Relaxed structures: PbZr0.25Ti0.75O3/SrHf0.75Sn0.25O3 on PbZr0.25Ti0.75O3(001)

Each layer is strained to the substrate's lattice, and an alloy is one ordered cell. In a superlattice, the layers' middles were held while the interfaces relaxed.

Bulk SrHf0.75Sn0.25O3, strained in its (001) plane, started from a⁻a⁻c⁺ tilts (SrHf0.75Sn0.25O3), relaxed in r2SCAN:
{"group": "P-1", "cell": {"a": 5.635, "b": 5.635, "c": 8.295, "alpha": 90.0, "beta": 90.06, "gamma": 90.0}, "sites": [["Hf", "1a", 0, 0, 0], ["Hf", "1b", 0, 0, 0.5], ["Hf", "1e", 0.5, 0.5, 0], ["O", "2i", 0.0115, 0.0544, 0.7497], ["O", "2i", 0.1988, 0.6989, 0.9718], ["O", "2i", 0.2092, 0.7066, 0.5292], ["O", "2i", 0.293, 0.2094, 0.4702], ["O", "2i", 0.3012, 0.1988, 0.0282], ["O", "2i", 0.4887, 0.5554, 0.2503], ["Sn", "1h", 0.5, 0.5, 0.5], ["Sr", "2i", 0.025, 0.4974, 0.2514], ["Sr", "2i", 0.4759, 0.9964, 0.7489]]}

Bulk SrHf0.75Sn0.25O3, strained in its (001) plane, started from a⁻a⁻c⁻ tilts (SrHf0.75Sn0.25O3), relaxed in r2SCAN:
{"group": "P-1", "cell": {"a": 5.635, "b": 5.635, "c": 8.347, "alpha": 90.0, "beta": 90.01, "gamma": 90.0}, "sites": [["Hf", "1a", 0, 0, 0], ["Hf", "1b", 0, 0, 0.5], ["Hf", "1e", 0.5, 0.5, 0], ["O", "2i", 0.0002, 0.0005, 0.2502], ["O", "2i", 0.1888, 0.6888, 0.0002], ["O", "2i", 0.1967, 0.3058, 0.5003], ["O", "2i", 0.3058, 0.8033, 0.4998], ["O", "2i", 0.3111, 0.1888, 0.9997], ["O", "2i", 0.4999, 0.4995, 0.2503], ["Sn", "1h", 0.5, 0.5, 0.5], ["Sr", "2i", 0, 0.4999, 0.251], ["Sr", "2i", 0.5, 0.0001, 0.2509]]}

A superlattice of the two layers (10 Hf, 72 O, 11 Pb, 3 Sn, 13 Sr, 8 Ti and 3 Zr atoms), relaxed in r2SCAN:
120
Lattice="5.635 0 0 0 5.635 0 -0.0158 -0.0767 49.123" pbc="T T T"
O 3.858 1.038 0.001
Pb 2.827 0.174 2.088
O 2.715 2.694 2.061
Pb 5.616 2.981 2.083
O 0.089 5.467 2.07
O 4.222 1.299 3.922
Ti 0.004 0.108 3.996
Ti 2.801 2.921 4.031
O 4.216 4.108 3.958
O 1.421 1.29 4.076
O 1.395 4.106 4.108
O 5.488 5.521 5.926
Pb 2.841 0.156 5.955
O 2.943 2.655 5.998
Pb 5.59 2.958 5.961
O 1.67 4.37 7.86
O 1.227 1.654 7.96
Ti 2.812 2.791 7.999
O 4.396 3.928 8.037
Zr 5.629 5.608 7.999
O 3.954 1.212 8.137
O 2.678 2.873 10.019
Pb 0.02 2.792 10.055
O 0.127 5.512 10.073
Pb 2.804 5.573 10.074
O 4.254 1.409 11.859
O 1.444 1.328 12.029
Ti 2.809 2.777 11.998
O 4.174 4.227 11.967
Ti 5.627 5.595 11.998
O 1.364 4.146 12.137
Pb 2.814 -0.018 13.922
O 5.491 0.043 13.923
Pb 5.598 2.763 13.941
O 2.94 2.681 13.977
O 1.286 1.597 15.945
O 1.697 4.351 15.896
Ti 2.77 2.749 15.969
O 4.42 3.908 15.989
Zr 5.597 5.575 16.016
O 4.014 1.232 16.129
O 2.865 2.871 18.031
Pb 5.332 2.748 18.053
O 0.165 5.5 18.09
Pb 2.634 5.459 18.078
O 1.504 1.31 20.047
O 4.298 1.347 19.965
Ti 2.654 2.737 20.01
O 4.274 4.186 20.038
Ti 5.517 5.573 20.046
O 1.48 4.16 20.105
Sr 2.759 5.579 21.931
O 2.957 2.704 21.974
Pb 5.455 2.767 21.964
O 5.614 5.6 21.98
O 1.748 4.502 24.035
O 3.87 0.989 24.111
O 1.068 1.662 24.134
Hf 2.788 2.744 24.082
O 4.558 3.807 24.102
Hf 5.618 5.564 24.081
Sr 5.614 2.746 26.186
O 2.797 2.783 26.17
O -0.001 5.525 26.166
Sr 2.795 5.556 26.167
O 1.703 1.038 28.241
O 4.506 1.645 28.238
Sn 2.799 2.746 28.254
O 1.089 3.836 28.277
O 3.894 4.454 28.264
Hf 5.618 5.558 28.254
O 2.809 2.732 30.339
Sr 5.613 2.738 30.335
Sr 2.798 5.565 30.333
O 5.618 5.572 30.34
O 3.866 0.989 32.431
O 1.048 1.679 32.427
Hf 2.802 2.743 32.43
O 4.556 3.807 32.432
O 1.738 4.496 32.428
Hf 5.619 5.56 32.43
O 2.799 2.742 34.519
Sr 5.62 2.742 34.524
Sr 2.801 5.56 34.524
O 5.622 5.561 34.518
O 1.707 1.033 36.606
O 4.511 1.648 36.601
Sn 2.802 2.742 36.603
O 1.093 3.837 36.605
O 3.896 4.452 36.6
Hf 5.619 5.56 36.603
O 2.805 2.743 38.687
Sr 5.619 2.742 38.682
Sr 2.802 5.559 38.682
O 5.616 5.559 38.688
O 1.045 1.682 40.747
O 1.741 4.501 40.743
O 3.871 0.996 40.787
Hf 2.798 2.746 40.766
O 4.55 3.813 40.783
Hf -0.012 5.563 40.764
Sr 2.786 -0.062 42.848
O 2.731 2.741 42.845
Sr 0.001 2.759 42.847
O 0.052 5.543 42.841
O 4.509 1.646 44.843
Sn 2.807 2.744 44.918
O 3.899 4.449 44.856
Hf 5.613 5.563 44.913
O 1.692 1.048 44.968
O 1.109 3.854 44.983
Sr 2.817 -0.067 46.97
O 2.928 2.713 46.99
Sr 5.605 2.749 46.974
O 5.486 5.555 46.987
O 1.713 4.449 48.931
O 1.071 1.643 48.956
Zr -0.015 -0.07 49.07
Hf 2.795 2.748 49.071
O 4.562 3.767 49.111
